Relaxed crystal structures

BaY2Mg2C3 (P4/mmm), relaxed in r2SCAN:
{"group": "P4/mmm", "cell": {"a": 3.611, "c": 25.64}, "sites": [["Ba", "2g", 0, 0, 0.2424], ["Y", "1c", 0.5, 0.5, 0], ["Y", "1d", 0.5, 0.5, 0.5], ["Y", "2g", 0, 0, 0.1132], ["Mg", "2g", 0, 0, 0.4175], ["Mg", "2h", 0.5, 0.5, 0.3502], ["C", "2g", 0, 0, 0.0252], ["C", "2h", 0.5, 0.5, 0.1021], ["C", "2h", 0.5, 0.5, 0.1542]]}

BaY2Mg2C3 (I4/mmm), relaxed in r2SCAN:
{"group": "I4/mmm", "cell": {"a": 3.796, "c": 22.55}, "sites": [["C", "2a", 0, 0, 0], ["Ba", "2b", 0, 0, 0.5], ["Mg", "4e", 0, 0, 0.1012], ["C", "4e", 0, 0, 0.1952], ["Y", "4e", 0, 0, 0.3011]]}

Y2MgC2 (I4/mmm), relaxed in r2SCAN:
{"group": "I4/mmm", "cell": {"a": 3.608, "c": 13.83}, "sites": [["Mg", "2a", 0, 0, 0], ["C", "4e", 0, 0, 0.1563], ["Y", "4e", 0, 0, 0.3355]]}

BaY2Mg2C3 (Pm), relaxed in r2SCAN:
{"group": "Pm", "cell": {"a": 5.227, "b": 5.2, "c": 27.066, "beta": 89.93}, "sites": [["Y", "1a", 0.5, 0, 0.0005], ["Y", "1b", -0.0028, 0.5, -0.0009], ["C", "1a", -0.0354, 0, 0.0179], ["C", "1b", 0.4762, 0.5, 0.0163], ["C", "1a", 0.1349, 0, 0.0551], ["C", "1b", 0.6384, 0.5, 0.0551], ["C", "1a", 0.2934, 0, 0.095], ["C", "1b", 0.786, 0.5, 0.0966], ["Y", "1a", 0.7803, 0, 0.1095], ["Y", "1b", 0.2825, 0.5, 0.1091], ["Y", "1a", 0.2799, 0, 0.1916], ["Y", "1b", 0.7794, 0.5, 0.191], ["C", "1a", 0.7906, 0, 0.2058], ["C", "1b", 0.29, 0.5, 0.2051], ["C", "1a", 0.6347, 0, 0.2461], ["C", "1b", 0.1341, 0.5, 0.2454], ["C", "1a", 0.4665, 0, 0.2839], ["C", "1b", -0.0348, 0.5, 0.2831], ["Y", "1a", -0.0031, 0, 0.3019], ["Y", "1b", 0.4971, 0.5, 0.3006], ["Mg", "1a", 0.4899, 0, 0.3747], ["Mg", "1b", -0.0039, 0.5, 0.3746], ["Mg", "1a", -0.0158, 0, 0.4322], ["Ba", "1b", 0.4832, 0.5, 0.4737], ["Ba", "1a", -0.0244, 0, 0.5809], ["Mg", "1b", 0.476, 0.5, 0.6217], ["Mg", "1a", 0.4764, 0, 0.6824], ["Mg", "1b", -0.0243, 0.5, 0.6825], ["Mg", "1a", -0.0235, 0, 0.7423], ["Ba", "1b", 0.4757, 0.5, 0.7839], ["Ba", "1a", -0.0128, 0, 0.8856], ["Mg", "1b", 0.4934, 0.5, 0.9278]]}

BaY2Mg2C3 (P4mm), relaxed in r2SCAN:
{"group": "P4mm", "cell": {"a": 5.146, "c": 28.591}, "sites": [["Y", "2c", 0.5, 0, 0], ["C", "1a", 0, 0, 0.0023], ["C", "1b", 0.5, 0.5, -0.0018], ["Y", "1a", 0, 0, 0.0903], ["Y", "1b", 0.5, 0.5, 0.0934], ["C", "2c", 0.5, 0, 0.0827], ["C", "2c", 0.5, 0, 0.1277], ["C", "1a", 0, 0, 0.177], ["C", "1b", 0.5, 0.5, 0.1775], ["C", "1a", 0, 0, 0.2219], ["C", "1b", 0.5, 0.5, 0.2225], ["Y", "2c", 0.5, 0, 0.2137], ["C", "2c", 0.5, 0, 0.3025], ["Y", "1a", 0, 0, 0.3055], ["Y", "1b", 0.5, 0.5, 0.3048], ["Mg", "2c", 0.5, 0, 0.3797], ["Mg", "1a", 0, 0, 0.444], ["Ba", "1b", 0.5, 0.5, 0.4833], ["Ba", "1a", 0, 0, 0.5891], ["Mg", "1b", 0.5, 0.5, 0.629], ["Mg", "2c", 0.5, 0, 0.6883], ["Mg", "1a", 0, 0, 0.7473], ["Ba", "1b", 0.5, 0.5, 0.788], ["Ba", "1a", 0, 0, 0.8925], ["Mg", "1b", 0.5, 0.5, 0.9237]]}

BaY2Mg2C3 (P1), relaxed in r2SCAN:
{"group": "P1", "cell": {"a": 3.702, "b": 6.496, "c": 76.224, "alpha": 90.42, "beta": 92.65, "gamma": 104.93}, "sites": [["C", "1a", 0, 0, 0], ["C", "1a", 0.5112, 0.6116, 0.1999], ["Y", "1a", 0.648, 0.2645, 0.0102], ["Y", "1a", 0.977, 0.8465, 0.0295], ["Y", "1a", 1.0102, 0.3536, 0.0609], ["Y", "1a", 0.7192, 0.779, 0.0803], ["Y", "1a", 0.4747, 0.2638, 0.1002], ["Y", "1a", 0.1867, 0.691, 0.1196], ["Y", "1a", 0.2279, 0.1965, 0.1511], ["Y", "1a", 0.5519, 0.7771, 0.1707], ["Y", "1a", 0.8434, 0.3206, 0.1895], ["Y", "1a", 1.1259, 0.8438, 0.2078], ["Y", "1a", 0.3616, 0.7397, 0.9902], ["Y", "1a", 0.0302, 0.1563, 0.971], ["Y", "1a", -0.0035, 0.6475, 0.9395], ["Y", "1a", 0.281, 0.2174, 0.9203], ["Y", "1a", 0.5241, 0.7318, 0.9002], ["Y", "1a", 0.8136, 0.3062, 0.8812], ["Y", "1a", 0.7876, 0.7949, 0.8499], ["Y", "1a", 0.4616, 0.2183, 0.8309], ["Y", "1a", 0.1923, 0.7105, 0.8111], ["Y", "1a", -0.1321, 0.112, 0.7911], ["C", "1a", 0.291, 0.5559, 0.0189], ["C", "1a", 0.4183, 0.5552, 0.0354], ["C", "1a", 0.5879, 0.5877, 0.0512], ["C", "1a", 0.3465, 0.0677, 0.0713], ["C", "1a", 0.4399, 0.0599, 0.0547], ["C", "1a", 0.5761, 0.0852, 0.039], ["C", "1a", 0.0991, 0.5223, 0.0901], ["C", "1a", 0.8503, 0.9758, 0.109], ["C", "1a", 0.7607, 0.9845, 0.1256], ["C", "1a", 0.6277, 0.9593, 0.1415], ["C", "1a", 0.9111, 0.4892, 0.1611], ["C", "1a", 0.7785, 0.4886, 0.1446], ["C", "1a", 0.6049, 0.4554, 0.129], ["C", "1a", 0.2155, 0.0506, 0.1811], ["C", "1a", 0.7106, 0.4447, 0.9811], ["C", "1a", 0.5854, 0.4459, 0.9646], ["C", "1a", 0.4164, 0.4128, 0.9488], ["C", "1a", 0.6543, 0.93, 0.9286], ["C", "1a", 0.5671, 0.9414, 0.9452], ["C", "1a", 0.4322, 0.9169, 0.961], ["C", "1a", -0.0894, 0.479, 0.9098], ["C", "1a", 0.1644, 0.0259, 0.8908], ["C", "1a", 0.2531, 0.0133, 0.8742], ["C", "1a", 0.3913, 0.038, 0.8584], ["C", "1a", 0.1186, 0.5177, 0.8379], ["C", "1a", 0.2239, 0.5059, 0.8548], ["C", "1a", 0.3869, 0.5388, 0.8706], ["C", "1a", -0.1823, -0.0388, 0.8193], ["Mg", "1a", 0.4519, 0.4466, 0.2246], ["Mg", "1a", 0.814, 0.1325, 0.2444], ["Mg", "1a", 0.6937, 0.7237, 0.3112], ["Mg", "1a", 0.0421, 0.3952, 0.3313], ["Mg", "1a", 0.3359, 0.9763, 0.3378], ["Mg", "1a", 0.6851, 0.649, 0.3577], ["Mg", "1a", 0.5642, 0.246, 0.4234], ["Mg", "1a", 0.9138, 0.9187, 0.4432], ["Mg", "1a", 1.207, 0.501, 0.4498], ["Mg", "1a", 0.5563, 0.1735, 0.4696], ["Mg", "1a", 0.4361, 0.7701, 0.5355], ["Mg", "1a", -0.2151, 0.4422, 0.5553], ["Mg", "1a", 0.0799, 0.0246, 0.5619], ["Mg", "1a", 0.4285, 0.6964, 0.5817], ["Mg", "1a", 0.3111, 0.294, 0.6475], ["Mg", "1a", 0.6604, -0.033, 0.6672], ["Mg", "1a", 0.9569, 0.5499, 0.6738], ["Mg", "1a", 0.3063, 0.2216, 0.6936], ["Mg", "1a", 0.1979, 0.8295, 0.7605], ["Mg", "1a", 0.5559, 0.517, 0.7779], ["Ba", "1a", 1.1249, 0.6822, 0.2647], ["Ba", "1a", 0.3866, 0.1797, 0.2912], ["Ba", "1a", -0.0085, 0.1957, 0.3781], ["Ba", "1a", 1.2591, 0.6992, 0.403], ["Ba", "1a", 0.8631, 0.7207, 0.49], ["Ba", "1a", 0.1282, 0.2234, 0.5151], ["Ba", "1a", -0.2623, 0.2436, 0.602], ["Ba", "1a", 1.0002, 0.7468, 0.627], ["Ba", "1a", 0.621, 0.7701, 0.7141], ["Ba", "1a", -0.1206, 0.2682, 0.7398]]}

BaY2Mg2C3 (P-1), relaxed in r2SCAN:
{"group": "P-1", "cell": {"a": 7.316, "b": 6.514, "c": 40.271, "alpha": 86.34, "beta": 94.2, "gamma": 104.45}, "sites": [["C", "1a", 0, 0, 0], ["C", "1d", 0.5, 0, 0], ["Y", "2i", 0.3215, 0.253, 0.0192], ["Y", "2i", 0.8216, 0.2533, 0.0194], ["Y", "2i", 0.4862, 0.8171, 0.0547], ["Y", "2i", 0.9871, 0.8179, 0.0547], ["Y", "2i", 0.5117, 0.2992, 0.1138], ["Y", "2i", 1.0117, 0.2949, 0.1148], ["Y", "2i", 0.3708, 0.715, 0.149], ["Y", "2i", 0.8725, 0.7178, 0.149], ["Y", "2i", 0.2718, 0.2168, 0.1883], ["Y", "2i", 0.7573, 0.2149, 0.1872], ["C", "2i", 0.1533, 0.5445, 0.0356], ["C", "2i", 0.653, 0.5446, 0.0357], ["C", "2i", 0.2125, 0.5238, 0.0672], ["C", "2i", 0.7149, 0.5242, 0.0672], ["C", "2i", 0.2999, 0.5442, 0.0973], ["C", "2i", 0.8035, 0.5438, 0.0971], ["C", "2i", 0.195, 0.0183, 0.1379], ["C", "2i", 0.6916, 0.0193, 0.1376], ["C", "2i", 0.2239, 0.0102, 0.1056], ["C", "2i", 0.7217, 0.0101, 0.1053], ["C", "2i", 0.2843, 0.048, 0.0752], ["C", "2i", 0.7845, 0.0473, 0.0751], ["C", "2i", 0.0591, 0.4442, 0.1707], ["C", "2i", 0.5623, 0.4529, 0.1691], ["Mg", "2i", 0.1129, 0.6051, 0.2192], ["Mg", "2i", 0.6297, 0.6279, 0.2168], ["Mg", "2i", 0.4843, 0.3131, 0.2719], ["Mg", "2i", 0.8943, 0.503, 0.2952], ["Mg", "2i", 0.1955, 0.252, 0.3378], ["Mg", "2i", 0.8495, 0.8848, 0.3472], ["Mg", "2i", 0.1679, 0.1904, 0.4182], ["Mg", "2i", 0.7793, 0.8315, 0.4215], ["Mg", "2i", 0.5068, 1.0306, 0.4596], ["Mg", "2i", -0.0274, 0.495, 0.4593], ["Ba", "2i", 0.971, 0.0335, 0.265], ["Ba", "2i", 0.4131, 0.7861, 0.2921], ["Ba", "2i", 0.2667, 0.733, 0.3874], ["Ba", "2i", 0.6909, 0.3235, 0.3762], ["Ba", "1b", 0, 0, 0.5], ["Ba", "1h", 0.5, 0.5, 0.5]]}

BaY2Mg2C3 (P-1), relaxed in r2SCAN:
{"group": "P-1", "cell": {"a": 7.271, "b": 6.455, "c": 41.246, "alpha": 91.8, "beta": 87.88, "gamma": 103.68}, "sites": [["C", "1a", 0, 0, 0], ["C", "1d", 0.5, 0, 0], ["Y", "2i", 0.311, 0.2623, 0.0186], ["Y", "2i", 0.8109, 0.2621, 0.0188], ["Y", "2i", 0.459, 0.8426, 0.0535], ["Y", "2i", 0.9592, 0.8429, 0.0536], ["Y", "2i", 0.4557, 0.3494, 0.1113], ["Y", "2i", 0.9544, 0.3482, 0.1117], ["Y", "2i", 0.293, 0.7819, 0.1454], ["Y", "2i", 0.7961, 0.7846, 0.1455], ["Y", "2i", 0.1769, 0.299, 0.183], ["Y", "2i", 0.6706, 0.3008, 0.1839], ["C", "2i", 0.1352, 0.5606, 0.0347], ["C", "2i", 0.6355, 0.561, 0.0348], ["C", "2i", 0.1792, 0.5552, 0.0655], ["C", "2i", 0.6803, 0.5557, 0.0656], ["C", "2i", 0.2505, 0.59, 0.0948], ["C", "2i", 0.7521, 0.5906, 0.0949], ["C", "2i", 0.1259, 0.0816, 0.1344], ["C", "2i", 0.6236, 0.0817, 0.1348], ["C", "2i", 0.1706, 0.0593, 0.1028], ["C", "2i", 0.6685, 0.0587, 0.1033], ["C", "2i", 0.2447, 0.0852, 0.0732], ["C", "2i", 0.7434, 0.084, 0.0736], ["C", "2i", -0.0251, 0.5231, 0.1657], ["C", "2i", 0.4753, 0.5285, 0.1655], ["Mg", "2i", 0.0017, 0.7016, 0.2135], ["Mg", "2i", 0.5134, 0.7259, 0.2116], ["Mg", "2i", 0.6282, 0.5318, 0.2719], ["Mg", "2i", 0.7091, 0.2905, 0.3354], ["Mg", "2i", 0.7716, 0.803, 0.3356], ["Mg", "2i", 0.0621, -0.0418, 0.3868], ["Mg", "2i", 0.502, -0.0237, 0.387], ["Mg", "2i", 0.2658, 0.233, 0.4434], ["Mg", "2i", 0.2631, 0.7273, 0.4439], ["Mg", "1g", 0, 0.5, 0.5], ["Mg", "1h", 0.5, 0.5, 0.5], ["Ba", "2i", 0.8933, 0.1318, 0.2624], ["Ba", "2i", 0.3252, 0.9325, 0.2869], ["Ba", "2i", 0.2551, 0.4624, 0.3538], ["Ba", "2i", 0.7592, 0.4914, 0.4178], ["Ba", "2i", 0.7584, -0.0034, 0.4701]]}

BaY2Mg2C3 (P-1), relaxed in r2SCAN:
{"group": "P-1", "cell": {"a": 7.344, "b": 6.486, "c": 40.42, "alpha": 90.82, "beta": 83.57, "gamma": 104.87}, "sites": [["C", "1a", 0, 0, 0], ["C", "1d", 0.5, 0, 0], ["Y", "2i", 0.3034, 0.2577, 0.0192], ["Y", "2i", 0.8032, 0.2577, 0.0193], ["Y", "2i", 0.4339, 0.8294, 0.0548], ["Y", "2i", 0.9343, 0.8297, 0.0548], ["Y", "2i", 0.4019, 0.3214, 0.1142], ["Y", "2i", 0.9013, 0.3203, 0.1144], ["Y", "2i", 0.2258, 0.7443, 0.1493], ["Y", "2i", 0.7254, 0.7438, 0.1497], ["Y", "2i", 0.0827, 0.2516, 0.188], ["Y", "2i", 0.5802, 0.2501, 0.1881], ["C", "2i", 0.1171, 0.5506, 0.0356], ["C", "2i", 0.617, 0.5505, 0.0357], ["C", "2i", 0.1483, 0.5374, 0.0671], ["C", "2i", 0.649, 0.5377, 0.0671], ["C", "2i", 0.2082, 0.5634, 0.0969], ["C", "2i", 0.709, 0.5639, 0.0969], ["C", "2i", 0.0591, 0.0449, 0.1375], ["C", "2i", 0.5589, 0.0456, 0.1376], ["C", "2i", 0.1209, 0.031, 0.1053], ["C", "2i", 0.6202, 0.0308, 0.1054], ["C", "2i", 0.2122, 0.0627, 0.0751], ["C", "2i", 0.7117, 0.0624, 0.0751], ["C", "2i", -0.1026, 0.4833, 0.1688], ["C", "2i", 0.3988, 0.4869, 0.1687], ["Mg", "2i", -0.0931, 0.6335, 0.2182], ["Mg", "2i", 0.4061, 0.6437, 0.2186], ["Mg", "2i", 0.1992, 0.9748, 0.2507], ["Mg", "2i", 0.7314, 0.9655, 0.2498], ["Mg", "2i", 0.0795, 0.4071, 0.2734], ["Mg", "2i", 0.3728, 0.8273, 0.3082], ["Mg", "2i", 0.2336, 0.4047, 0.4617], ["Mg", "2i", 0.9331, 0.0093, 0.4352], ["Mg", "2i", -0.1192, 0.1696, 0.5104], ["Mg", "2i", 0.4441, 0.2007, 0.5102], ["Ba", "2i", 0.5635, 0.3756, 0.2925], ["Ba", "2i", -0.1262, 0.8517, 0.3352], ["Ba", "2i", 0.1849, 0.3709, 0.3657], ["Ba", "2i", 0.7598, 0.463, 0.4374], ["Ba", "2i", 0.4219, 0.9326, 0.408]]}

BaY2Mg2C3 (R-3m), relaxed in r2SCAN:
{"group": "R-3m", "cell": {"a": 3.714, "c": 38.473}, "sites": [["C", "3a", 0, 0, 0], ["Ba", "3b", 0, 0, 0.5], ["Y", "6c", 0, 0, 0.2964], ["C", "6c", 0, 0, 0.4098], ["Mg", "6c", 0, 0, 0.0929]]}

BaY2Mg2C3 (P21/m), relaxed in r2SCAN:
{"group": "P2_1/m", "cell": {"a": 7.275, "b": 3.58, "c": 40.28, "beta": 90.09}, "sites": [["Ba", "2e", 0.125, 0.25, 0.3269], ["Ba", "2e", 0.6242, 0.25, 0.3839], ["Ba", "2e", 0.6265, 0.25, 0.905], ["Y", "2e", 0.3588, 0.25, 0.4674], ["Y", "2e", 0.3672, 0.25, 0.8185], ["Y", "2e", 0.3901, 0.25, 0.2435], ["Y", "2e", 0.8632, 0.25, 0.24], ["Y", "2e", 0.8852, 0.25, 0.4707], ["Y", "2e", 0.8917, 0.25, 0.8216], ["Mg", "2e", 0.1192, 0.25, 0.9365], ["Mg", "2e", 0.1403, 0.25, 0.0199], ["Mg", "2e", 0.3623, 0.25, 0.7029], ["Mg", "2e", 0.6088, 0.25, 0.0237], ["Mg", "2e", 0.8618, 0.25, 0.1249], ["Mg", "2e", 0.888, 0.25, 0.5863], ["C", "2e", 0.3706, 0.25, 0.1517], ["C", "2e", 0.3721, 0.25, 0.184], ["C", "2e", 0.3767, 0.25, 0.5271], ["C", "2e", 0.3776, 0.25, 0.5594], ["C", "2e", 0.3736, 0.25, 0.7577], ["C", "2e", 0.8717, 0.25, 0.1793], ["C", "2e", 0.8773, 0.25, 0.5315], ["C", "2e", 0.8741, 0.25, 0.7297], ["C", "2e", 0.8748, 0.25, 0.762]]}

Y2Mg3C3 (P21/m), no spin, relaxed in r2SCAN:
{"group": "P2_1/m", "cell": {"a": 7.291, "b": 3.495, "c": 34.777, "beta": 98.31}, "sites": [["Mg", "2e", 0.1862, 0.25, 0.3347], ["Mg", "2e", 0.5717, 0.25, 0.3853], ["Mg", "2e", 0.6502, 0.25, 0.8985], ["Y", "2e", 0.3331, 0.25, 0.4606], ["Y", "2e", 0.3852, 0.25, 0.8122], ["Y", "2e", 0.4214, 0.25, 0.2587], ["Y", "2e", 0.8981, 0.25, 0.2533], ["Y", "2e", 0.8584, 0.25, 0.4672], ["Y", "2e", 0.9115, 0.25, 0.8201], ["Mg", "2e", 0.0646, 0.25, 0.9333], ["Mg", "2e", 0.1756, 0.25, 0.0212], ["Mg", "2e", 0.2711, 0.25, 0.6786], ["Mg", "2e", 0.5944, 0.25, 0.0351], ["Mg", "2e", 0.7605, 0.25, 0.1212], ["Mg", "2e", 0.9773, 0.25, 0.6015], ["C", "2e", 0.3421, 0.25, 0.1493], ["C", "2e", 0.3589, 0.25, 0.1875], ["C", "2e", 0.3978, 0.25, 0.5307], ["C", "2e", 0.4233, 0.25, 0.569], ["C", "2e", 0.3383, 0.25, 0.7418], ["C", "2e", 0.8505, 0.25, 0.1833], ["C", "2e", 0.9074, 0.25, 0.538], ["C", "2e", 0.8207, 0.25, 0.7113], ["C", "2e", 0.8455, 0.25, 0.7496]]}
